Relaxed surfaces of SnWO4 (P213)

Miller indices refer to the conventional cell with roughly a = 7.3 Å. A slab's termination, or an adsorbate's site, needn't be the most stable one. Unless it was free, the lattice is the bulk crystal's, which may come from another functional.

A (201) slab (64 O, 16 Sn and 16 W atoms), relaxed in r2SCAN with the first 42 atoms held:
96
Lattice="7.3606 0 0 0 16.4589 0 0 0 28.9257" pbc="T T F"
O 2.22 14.16 11.68
Sn 2.484 0.535 11.953
W 4.884 6.045 12.024
O 0.365 0.15 12.272
W 2.476 9.906 12.533
O 5.141 1.332 12.647
O 0.994 5.268 12.574
O 5.334 14.931 12.587
O 2.027 2.521 12.72
O 5.707 7.355 12.914
O 1.461 8.543 12.987
O 1.654 11.403 13.046
O 4.674 4.608 13.06
W 6.156 16.429 13.101
O 4.045 9.726 13.362
W 1.204 3.83 13.61
Sn 6.164 9.34 13.681
O 5.9 12.174 13.954
O 2.686 16.455 14.053
Sn 1.196 13.208 14.175
O 6.995 3.275 14.251
O 3.315 13.184 14.674
Sn 4.877 3.251 14.751
O 6.367 0.004 14.873
O 2.22 4.284 14.972
Sn 2.484 7.119 15.245
W 4.884 12.629 15.316
O 0.365 6.733 15.564
W 2.476 0.03 15.824
O 5.334 5.056 15.879
O 5.141 7.916 15.939
O 0.994 11.851 15.866
O 2.027 9.104 16.012
O 5.707 13.938 16.206
O 1.654 1.528 16.338
O 1.461 15.127 16.278
W 6.156 6.553 16.393
O 4.674 11.191 16.352
O 4.045 16.309 16.654
W 1.204 10.414 16.901
Sn 6.164 15.924 16.972
O 5.9 2.299 17.245
O 6.083 15.604 7.529
O 2.965 3.467 7.614
Sn 1.314 0.317 7.764
O 3.433 0.13 8.056
Sn 2.5 10.458 8.72
W 4.95 15.967 8.782
O 0.415 10.134 9.003
W 2.5 3.284 9.249
O 1.411 1.826 9.332
O 1.158 15.283 9.273
O 5.36 8.558 9.356
O 2.103 12.471 9.386
O 5.111 11.381 9.513
O 4.602 14.493 9.731
O 5.706 0.774 9.822
O 1.605 4.73 9.791
W 6.185 9.985 9.856
O 3.961 3.006 10.287
W 1.268 13.786 10.257
O 5.934 5.525 10.727
Sn 5.929 2.63 10.846
O 2.698 9.894 10.759
O 7.022 13.252 10.801
Sn 1.181 6.552 10.87
Sn 4.902 12.993 11.25
O 3.295 6.555 11.383
O 6.428 9.955 11.641
O 2.748 6.504 17.285
O 6.976 9.904 17.543
Sn 1.221 3.466 17.675
O 3.342 3.207 18.124
Sn 4.861 9.907 18.056
Sn 2.249 13.829 18.079
O 6.378 6.565 18.167
O 2.253 10.934 18.199
O 0.28 13.453 18.639
W 4.949 2.673 18.669
W 2.505 6.474 19.07
O 5.286 11.729 19.134
O 2.025 15.685 19.103
O 0.921 1.966 19.195
O 1.43 5.078 19.413
O 5.783 3.988 19.54
O 1.679 7.901 19.57
O 5.092 14.633 19.594
O 4.839 1.176 19.653
W 6.181 13.175 19.677
O 4.096 6.324 19.922
W 1.27 0.492 20.144
Sn 6.18 6.001 20.206
O 7.114 16.329 20.87
Sn 4.994 16.141 21.161
O 6.646 12.992 21.311
O 2.402 0.854 21.397

A (211) slab (64 O, 16 Sn and 16 W atoms), relaxed in r2SCAN with the first 41 atoms held:
96
Lattice="10.4095 0 0 0 12.749 0 0 0 28.3365" pbc="T T F"
O 4.76 8.114 11.696
O 5.935 10.794 11.836
Sn 1.692 0.691 11.877
Sn 0 9.19 11.952
O 2.066 7.218 12.093
Sn 7.807 2.177 12.403
W 7.807 6.335 12.403
O 7.807 8.094 12.403
O 3.513 12.364 12.39
O 9.498 5.783 12.536
O 6.166 0.807 12.812
W 3.502 7.804 12.922
W 5.205 12.054 12.867
O 4.738 3.864 13.123
Sn 0.91 4.94 13.38
O 8.982 0.807 13.62
O 0.537 11.467 13.596
O 6.846 5.783 13.801
O 3.069 9.306 13.782
O 1.872 1.533 13.877
O 4.03 6.544 14.07
O 8.252 10.794 14.308
W 9.51 12.054 14.425
O 5.205 11.467 14.525
O 9.965 3.864 14.701
O 0.73 6.544 14.841
Sn 6.897 9.19 14.882
Sn 5.205 4.94 14.957
O 7.27 2.968 15.098
W 2.602 2.086 15.408
O 2.602 3.845 15.408
O 8.718 8.114 15.395
Sn 2.602 10.677 15.408
O 4.294 1.533 15.541
O 0.961 9.306 15.817
W 8.707 3.554 15.927
W 0 7.804 15.872
O 9.943 12.364 16.128
Sn 6.115 0.691 16.385
O 5.742 7.218 16.601
O 3.777 9.306 16.625
Sn 0.984 0.516 7.616
O 0.68 6.896 7.713
O 9.207 9.121 7.768
O 1.866 9.647 8.166
O 8.31 6.479 8.516
W 9.698 7.64 8.501
O 9.685 12.456 8.506
O 0.743 2.229 8.879
Sn 6.945 4.926 8.946
O 2.189 12.339 9.083
O 7.066 11.389 9.272
O 8.688 3.738 9.44
W 2.531 10.58 9.441
O 4.284 10.238 9.55
Sn 2.177 6.677 9.718
W 10.383 3.472 9.916
O 0.879 5.01 9.934
W 8.592 12.006 9.863
O 10.369 7.912 10.198
Sn 6.103 9.394 10.237
O 5.706 3.116 10.525
O 3.647 5.086 10.676
O 8.295 0.714 10.842
O 7.044 5.738 10.902
O 9.3 10.72 10.875
O 1.723 10.093 10.963
O 3.015 2.31 11.3
W 4.267 3.593 11.41
O 10.37 2.876 11.564
O 8.251 5.095 16.749
O 1.621 1.603 16.785
O 6.992 10.003 16.843
O 9.24 2.315 17.063
O 2.996 6.54 17.188
Sn 1.784 4.786 17.386
W 4.249 7.795 17.401
O 10.406 7.134 17.476
O 4.782 12.275 17.594
O 5.867 2.273 17.854
O 1.947 11.683 17.905
Sn 10.359 0.488 18.014
Sn 7.494 6.559 18.029
O 3.438 3.933 18.298
O 7.961 12.382 18.255
W 7.728 10.626 18.371
O 9.297 9.939 18.541
O 6.103 5.103 18.621
W 5.139 3.581 18.833
W 3.435 12.119 18.782
O 4.633 8.088 19.106
O 3.152 0.889 19.537
O 6.687 10.154 19.793
O 3.836 10.841 20.022
O 5.185 3.175 20.488
Sn 5.067 9.416 20.836

A (302) slab (96 O, 24 Sn and 24 W atoms), relaxed in r2SCAN with the first 70 atoms held:
144
Lattice="7.3606 0 0 0 26.5391 0 0 0 29.0624" pbc="T T F"
O 4.674 13.422 11.669
Sn 1.196 5.486 11.801
W 2.476 18.745 11.803
O 5.707 16.166 11.865
O 2.686 8.724 12.082
W 1.204 12.583 12.118
O 1.461 17.336 12.085
Sn 2.484 25.85 12.107
O 3.315 5.401 12.294
O 0.365 25.428 12.376
O 1.654 20.167 12.499
O 5.334 23.724 12.481
O 4.045 18.463 12.604
O 6.995 11.952 12.686
O 5.141 0.016 12.895
W 4.884 4.77 12.861
O 6.367 8.629 12.897
Sn 6.164 18.041 12.872
O 2.027 1.186 13.114
Sn 4.877 11.867 13.179
W 6.156 25.147 13.176
O 0.994 3.93 13.31
O 2.22 12.864 13.527
O 5.9 20.82 13.494
O 4.674 3.215 13.711
W 2.476 8.538 13.844
Sn 1.196 21.818 13.842
O 5.707 5.959 13.907
O 1.461 7.129 14.126
Sn 2.484 15.643 14.149
O 2.686 25.055 14.124
W 1.204 2.375 14.16
O 3.315 21.733 14.335
O 0.365 15.221 14.417
O 1.654 9.96 14.54
O 5.334 13.517 14.522
O 4.045 8.256 14.645
O 6.995 1.744 14.727
Sn 6.164 7.834 14.913
O 5.141 16.348 14.936
W 4.884 21.101 14.903
O 6.367 24.961 14.938
Sn 4.877 1.659 15.22
W 6.156 14.939 15.218
O 2.027 17.518 15.156
O 0.994 20.262 15.352
O 5.9 10.612 15.536
O 2.22 2.657 15.568
O 4.674 19.547 15.752
Sn 1.196 11.61 15.884
O 5.707 22.291 15.948
W 2.476 24.869 15.886
Sn 2.484 5.436 16.19
O 2.686 14.848 16.165
W 1.204 18.707 16.201
O 1.461 23.461 16.168
O 3.315 11.525 16.376
O 0.365 5.014 16.459
O 5.334 3.31 16.564
O 1.654 26.292 16.582
O 4.045 24.588 16.687
O 6.995 18.076 16.769
W 4.884 10.894 16.944
O 5.141 6.14 16.978
O 6.367 14.753 16.98
Sn 6.164 24.166 16.955
O 2.027 7.311 17.197
W 6.156 4.732 17.259
Sn 4.877 17.991 17.262
O 0.994 10.055 17.393
O 6.009 25.007 7.534
Sn 1.268 26.211 7.98
Sn 2.51 19.857 8.103
O 2.948 2.759 8.178
O 3.378 25.947 8.215
O 0.42 19.523 8.338
O 5.383 17.89 8.401
W 4.91 25.253 8.841
O 5.075 20.623 9.026
W 6.186 19.217 9.142
O 2.128 21.727 9.09
O 1.101 24.509 9.271
O 5.91 14.713 9.459
O 4.575 23.691 9.647
O 1.393 0.958 9.723
W 2.496 2.412 9.789
O 2.677 18.926 10.045
O 5.703 26.406 9.98
Sn 2.508 9.551 10.12
W 1.229 22.915 10.078
Sn 1.161 15.888 10.153
O 3.25 15.601 10.284
O 5.413 7.494 10.439
O 0.384 9.237 10.36
O 1.623 3.798 10.489
O 6.991 22.273 10.517
O 3.961 2.008 10.779
W 4.871 14.973 10.81
O 4.98 10.246 10.924
O 6.437 18.872 10.896
Sn 4.864 22.009 10.952
W 6.135 8.904 11.129
O 2.059 11.439 11.064
Sn 5.93 1.567 11.269
O 0.97 14.179 11.311
O 5.927 4.394 11.51
O 2.135 23.154 11.561
O 5.816 0.323 17.502
O 2.247 19.083 17.552
O 4.65 9.298 17.751
Sn 2.25 21.91 17.794
W 2.454 14.573 17.933
O 5.739 12.038 17.999
Sn 1.183 1.467 18.11
O 1.3 13.231 18.138
O 2.757 4.605 18.167
W 1.191 8.504 18.252
O 0.28 21.469 18.284
O 3.31 1.204 18.546
O 1.733 15.983 18.624
O 5.303 19.679 18.573
O 4.065 14.239 18.703
O 6.93 7.876 18.778
Sn 4.841 7.589 18.909
Sn 6.188 13.925 18.943
W 4.91 0.562 18.985
O 6.358 4.55 19.018
O 2.023 23.61 19.082
W 6.176 21.065 19.273
O 5.074 22.519 19.34
O 0.894 26.326 19.416
O 2.23 8.764 19.604
O 4.781 25.507 19.792
W 2.506 4.26 19.92
O 5.809 1.75 19.972
O 1.394 2.854 20.037
W 1.23 24.763 20.222
O 4.101 3.954 20.724
O 1.702 5.587 20.661
O 7.059 24.069 20.847
O 6.628 20.718 20.885
Sn 6.191 3.62 20.96
Sn 4.949 23.805 21.082
O 2.328 25.009 21.529

A (110) slab (32 O, 8 Sn and 8 W atoms), relaxed in r2SCAN with the first 18 atoms held:
48
Lattice="7.3606 0 0 0 10.4095 0 0 0 24.4693" pbc="T T F"
O 6.995 4.475 10.467
O 5.707 8.768 10.489
W 2.476 0.899 10.933
Sn 4.877 4.294 10.933
O 1.461 9.873 10.933
O 2.22 5.205 11.47
O 4.045 0.466 11.664
Sn 6.164 0 11.844
O 1.654 2.158 11.895
O 5.334 5.649 12.575
Sn 2.484 7.807 12.626
O 0.365 7.341 12.806
O 5.9 2.602 12.999
Sn 1.196 3.513 13.536
W 6.156 6.908 13.536
O 5.141 8.344 13.536
O 3.315 3.333 14.002
O 2.027 9.448 13.981
O 5.409 0.554 7.518
Sn 2.479 2.677 7.495
O 0.385 2.269 7.687
O 5.873 7.738 7.861
W 6.159 1.803 8.437
O 5.006 3.155 8.514
O 2.038 4.331 8.779
O 3.23 8.531 8.838
Sn 1.147 8.88 8.787
O 2.657 1.402 9.24
W 4.844 7.805 9.239
O 0.95 6.965 9.613
O 4.615 6.138 9.843
O 6.45 1.192 10.123
W 1.19 5.241 10.056
O 2.77 6.615 14.347
W 4.87 2.567 14.413
O 0.935 1.669 14.627
O 4.63 0.842 14.856
W 1.163 0.002 15.23
O 6.337 6.405 15.229
O 6.91 9.686 15.632
O 5.719 3.476 15.691
Sn 4.828 9.337 15.682
O 1.326 4.652 15.955
W 2.478 6.004 16.032
O 2.193 0.069 16.608
O 4.065 5.538 16.783
Sn 6.159 5.13 16.975
O 1.729 7.254 16.952

A (311) slab (80 O, 20 Sn and 20 W atoms), relaxed in r2SCAN with the first 55 atoms held:
120
Lattice="10.4095 0 0 5.2048 17.2622 0 0 0 28.2048" pbc="T T F"
O 3.047 0.62 11.626
O 7.077 4.13 11.809
Sn 6.115 7.572 11.913
Sn 6.897 16.203 11.913
O 10.41 1.246 11.957
W 4.305 1.84 11.961
W 8.707 10.472 11.961
O 8.718 15.054 12.231
O 12.051 8.328 12.474
W 10.41 14.666 12.646
Sn 7.807 0.313 12.689
O 9.235 9.031 12.872
O 11.371 16.155 12.853
O 4.76 6.282 13.026
O 8.274 11.801 13.069
O 2.066 5.331 13.261
O 5.742 13.962 13.261
O 9.498 3.841 13.448
W 7.807 4.408 13.413
Sn 10.41 7.298 13.465
O 5.935 8.897 13.63
O 14.187 16.014 13.649
O 4.738 1.849 13.691
O 7.807 6.14 13.719
O 13.457 13.175 13.846
O 7.077 16.685 14.028
Sn 0.91 2.864 14.132
Sn 12.102 11.495 14.132
W 3.502 5.764 14.18
O 10.41 13.8 14.177
W 14.715 14.395 14.18
O 3.513 10.346 14.45
O 6.846 3.62 14.693
W 5.205 9.958 14.865
Sn 7.807 12.868 14.908
O 4.03 4.323 15.091
O 6.166 11.447 15.073
O 9.965 1.574 15.245
O 3.069 7.093 15.288
O 7.27 0.623 15.48
O 10.946 9.254 15.48
W 7.807 16.962 15.632
Sn 5.205 2.59 15.685
O 9.498 16.395 15.667
O 11.14 4.189 15.85
O 2.602 1.432 15.938
O 8.982 11.306 15.868
O 4.738 14.404 15.911
O 8.252 8.467 16.065
O 12.282 11.977 16.247
W 8.707 1.056 16.399
Sn 6.897 6.787 16.351
O 5.205 9.092 16.396
W 9.51 9.687 16.399
Sn 11.32 15.418 16.351
O 7.115 13.386 7.575
Sn 6.413 16.684 7.788
O 4.774 15.677 8.603
O 12.525 14.639 8.964
O 11.226 5.831 9.072
O 9.528 13.317 9.099
W 7.83 13.831 9.067
O 0.813 0.98 9.221
O 7.665 15.657 9.156
O 9.236 7.937 9.277
O 8.341 5.199 9.438
Sn 6.986 3.612 9.724
O 12.398 8.846 9.672
Sn 11.358 12.252 9.737
W 9.682 6.367 9.8
W 13.943 15.152 9.803
O 8.75 2.413 9.976
W 10.443 2.061 10.416
O 6.905 13.104 10.441
O 11.37 3.565 10.679
Sn 2.288 5.206 10.707
O 9.962 11.027 10.825
O 14.545 13.758 10.76
O 13.534 16.517 10.883
O 5.767 1.497 11.049
O 7.234 10.046 11.119
W 13.063 9.16 11.225
O 4.357 8.532 11.273
O 3.718 3.439 11.446
O 11.174 13.603 11.438
O 13.033 10.926 11.482
O 10.062 6.361 11.574
Sn 5.392 12.238 11.607
O 8.664 5.701 16.797
O 6.819 16.249 16.89
W 10.417 5.288 17.082
Sn 2.692 8.162 17.114
O 11.394 6.766 17.233
O 10.007 14.013 17.282
O 14.433 16.891 17.297
O 8.259 2.424 17.491
O 7.169 13.425 17.546
O 4.134 11.563 17.939
W 12.996 12.313 17.86
Sn 1.828 2.023 18.047
O 3.155 3.664 17.985
O 5.998 4.58 17.999
O 3.842 6.55 18.017
O 13.281 14.069 18.033
Sn 5.113 14.941 17.96
O 9.929 9.721 18.134
O 11.045 16.613 18.118
W 8.673 13.704 18.455
O 10.502 4.449 18.589
W 4.301 4.918 18.596
O 3.387 0.909 18.809
Sn 7.501 3.468 19.178
O 11.928 11.659 19.18
W 5.078 0.46 19.298
O 6.036 1.997 19.303
O 8.444 15.11 19.424
O 9.066 12.257 19.492
Sn 10.305 10.708 20.04
O 4.343 4.896 20.304
O 10.347 17.075 20.873
